Relaxed structures from a DFT study of the reaction O-H* + Si2Cl6 → O-Si(SiCl3)Cl2* + HCl (first ligand exchange; SiCl3 = trichlorosilyl) on α-cristobalite SiO2(101) with 4.9 single silanols per nm²

They can include metastable forms and reference structures, such as a clean host or a free molecule. Learned potentials proposed many of the starting structures, and made any amorphous part.

A slab (Cl5H15O64Si34), relaxed in r2SCAN+rVV10 with the first 40 atoms held:
118
Lattice="12.8567 0 0 -2.0524 12.6918 0 0 0 27.5" pbc="T T F"
H 7.08 2.814 6
H 3.353 5.987 6
H -0.375 9.16 6
H 8.755 12.333 6
H 1.73 0.184 6.474
H 10.859 3.357 6.474
H 7.132 6.53 6.474
H 3.405 9.703 6.474
O 5.86 1.102 7.332
O 2.133 4.275 7.332
O 11.262 7.448 7.332
O 7.535 10.621 7.332
Si 6.589 2.542 7.355
Si 2.862 5.715 7.355
Si -0.866 8.888 7.355
Si 8.264 12.061 7.355
Si 2.254 0.295 7.843
O 9.267 0.518 7.773
Si 11.383 3.467 7.843
O 5.539 3.691 7.773
Si 7.656 6.64 7.843
O 1.812 6.864 7.773
Si 3.929 9.813 7.843
O 10.941 10.037 7.773
O 0 2.816 7.898
O 9.129 5.989 7.898
O 5.402 9.162 7.898
O 1.675 12.335 7.898
Si 5.232 0.017 8.345
O 2.383 1.84 8.29
Si 1.505 3.19 8.345
O 11.512 5.013 8.29
Si 10.634 6.363 8.345
O 7.785 8.186 8.29
Si 6.907 9.536 8.345
O 4.058 11.358 8.29
O 7.806 2.577 8.414
O 4.078 5.75 8.414
O 0.351 8.923 8.414
O 9.481 12.096 8.414
Si 9.103 1.721 8.839
O 10.41 2.671 8.866
Si 5.38 4.892 8.85
O 6.68 5.85 8.862
Si 1.65 8.065 8.859
O 2.953 9.02 8.863
Si 10.776 11.238 8.852
O -0.773 12.189 8.866
O 5.262 0.633 9.835
O 1.548 3.793 9.844
O 10.672 7.02 9.816
O 6.917 10.171 9.829
O 8.875 1.139 10.325
O 5.22 4.295 10.342
O 1.461 7.507 10.365
O 10.533 10.688 10.351
O 9.261 5.313 11.201
Si 4.613 0.395 11.288
O 0.152 2.114 11.302
Si 0.924 3.537 11.307
Si 10.022 6.741 11.26
O 5.494 8.518 11.287
Si 6.284 9.925 11.289
O 1.771 11.677 11.301
O 3.608 1.613 11.619
O -0.103 4.736 11.64
O 8.983 7.918 11.625
O 5.275 11.138 11.646
Si 9.438 1.343 11.822
Si 5.733 4.522 11.863
Si 1.953 7.688 11.903
Si 11.066 10.827 11.873
O 10.886 0.653 11.963
O -0.316 10.195 11.977
O 7.206 3.904 12.106
O 3.427 7.066 12.1
O 9.603 2.9 12.206
O 5.832 6.088 12.217
Si 8.757 4.272 12.341
O 2.046 9.243 12.328
O 5.788 0.425 12.407
Si 12.397 1.062 12.366
O 2.081 3.546 12.441
O 11.19 6.744 12.378
Si 4.967 7.444 12.391
O 7.468 9.945 12.388
Si 1.194 10.609 12.386
O -1.67 12.373 12.35
Si 5.082 12.298 12.744
O 8.398 0.607 12.819
Si 3.438 2.734 12.78
O 4.701 3.741 12.831
Si -0.352 5.882 12.759
O 0.918 6.873 12.846
Si 8.761 9.051 12.763
O 10.055 10.019 12.845
O 12.489 1.811 13.809
O 8.993 4.943 13.808
O 5.121 8.037 13.886
O 1.315 11.217 13.882
H 1.031 12.122 14.045
H 9.911 4.941 14.12
O 3.27 1.996 14.22
O -0.732 5.177 14.179
H 6.011 8.193 14.225
O 8.402 8.355 14.188
O 4.933 11.629 14.214
H -0.312 4.331 14.371
H 8.742 7.469 14.351
H 12.169 1.322 14.573
H 4.045 1.968 14.788
Cl 8.673 11.895 15.327
Cl 9.268 2.155 15.72
Si 5.107 11.889 15.786
Si 9.212 0.197 16.294
Cl 5.685 0.456 16.459
Cl 4.997 10.121 16.766
Cl 9.537 0.094 18.299
